Relaxed structures: Cmce Ga(111) on Pmmn CuTe(001)

2 cells of Ga(111) on 4 of CuTe(001), with [10-1] along [100]; the film is strained by +1.0% and −2.8% in the plane and +0.9% along its normal. The learned potential PET-MAD placed the film on the substrate, for up to three pairs of terminations. DFT then relaxed up to 6 Å on each side of the interface, with the rest of the substrate held and the rest of the film rigid, and the same atoms of each slab alone.

The interface (Cu16Ga32Te16), relaxed in r2SCAN+rVV10:
64
Lattice="-6.3897 0 0 -3.1949 -7.9688 0 0 0 38.4" pbc="T T F"
Te -7.989 -3.997 7.658
Te -4.795 -3.997 7.658
Te -4.795 -0.013 7.658
Te -1.6 -0.013 7.658
Cu -7.986 -5.99 9.321
Cu -4.791 -5.99 9.321
Cu -4.791 -2.006 9.321
Cu -1.596 -2.006 9.321
Cu -6.384 -3.993 9.839
Cu -3.189 -3.993 9.839
Cu -6.384 -0.009 9.839
Cu -3.189 -0.009 9.839
Te -6.393 -5.984 11.493
Te -3.198 -5.984 11.493
Te -6.392 -2 11.493
Te -3.198 -2 11.493
Te -4.816 -7.926 14.622
Te -7.973 -3.994 14.614
Te -4.782 -3.974 14.643
Te -4.79 -0.015 14.643
Cu -8.191 -5.974 16.202
Cu -1.465 -1.977 16.154
Cu -4.66 -5.958 16.265
Cu -4.857 -1.982 16.269
Cu -6.386 -7.948 16.738
Cu -3.211 -7.957 16.847
Cu -6.38 -3.984 16.764
Cu -3.186 -3.942 16.787
Te -6.382 -5.978 18.365
Te -3.193 -1.963 18.389
Te -3.144 -5.948 18.514
Te -6.458 -2.018 18.459
Ga -5.641 -6.157 20.983
Ga -3.916 -2.162 21.024
Ga -6.55 -2.26 21.419
Ga -8.238 -6.284 21.531
Ga -3.872 -7.852 21.633
Ga -2.178 -3.866 21.656
Ga -4.911 -4.194 22.233
Ga -3.358 -0.182 22.309
Ga -7.057 -3.422 23.819
Ga -8.711 -7.406 23.855
Ga -3.28 -3.622 24.245
Ga -4.897 -7.608 24.277
Ga -5.398 -5.244 24.685
Ga -3.819 -1.278 24.697
Ga -8.046 -5.492 25.259
Ga -6.456 -1.518 25.262
Ga -3.749 -4.466 26.731
Ga -2.152 -0.481 26.731
Ga -6.424 -4.611 27.151
Ga -4.826 -0.627 27.151
Ga -8.543 -6.287 27.827
Ga -6.946 -2.302 27.827
Ga -4.755 -6.494 28.106
Ga -3.157 -2.509 28.106
Ga -6.783 -5.518 29.58
Ga -5.186 -1.533 29.58
Ga -3.392 -5.885 30.461
Ga -1.795 -1.901 30.461
Ga -5.321 -7.458 30.585
Ga -3.724 -3.474 30.585
Ga -7.897 -7.447 30.776
Ga -6.299 -3.463 30.776

The strained slab of Cmce Ga(111) alone (Ga32), relaxed in r2SCAN+rVV10:
32
Lattice="-6.3897 0 0 -3.1949 -7.9688 0 0 0 24" pbc="T T F"
Ga -4.192 -2.262 6.873
Ga -6.63 -2.316 7.695
Ga -3.708 -7.854 7.947
Ga -2.337 -3.733 7.873
Ga -5.595 -6.255 8.018
Ga -8.171 -6.169 7.955
Ga -3.609 -0.483 8.612
Ga -4.9 -3.997 8.735
Ga -7.147 -3.352 10.154
Ga -8.761 -7.404 10.286
Ga -4.972 -7.622 10.561
Ga -3.286 -3.578 10.735
Ga -5.427 -5.222 11.057
Ga -3.848 -1.218 11.16
Ga -8.078 -5.469 11.669
Ga -6.532 -1.51 11.691
Ga -3.789 -4.484 13.162
Ga -2.192 -0.5 13.162
Ga -6.463 -4.63 13.582
Ga -4.866 -0.645 13.582
Ga -8.583 -6.305 14.258
Ga -6.986 -2.321 14.258
Ga -4.794 -6.512 14.537
Ga -3.197 -2.528 14.537
Ga -6.823 -5.536 16.011
Ga -5.226 -1.552 16.011
Ga -3.432 -5.904 16.892
Ga -1.834 -1.92 16.892
Ga -5.361 -7.477 17.016
Ga -3.764 -3.492 17.016
Ga -7.936 -7.466 17.206
Ga -6.339 -3.482 17.206
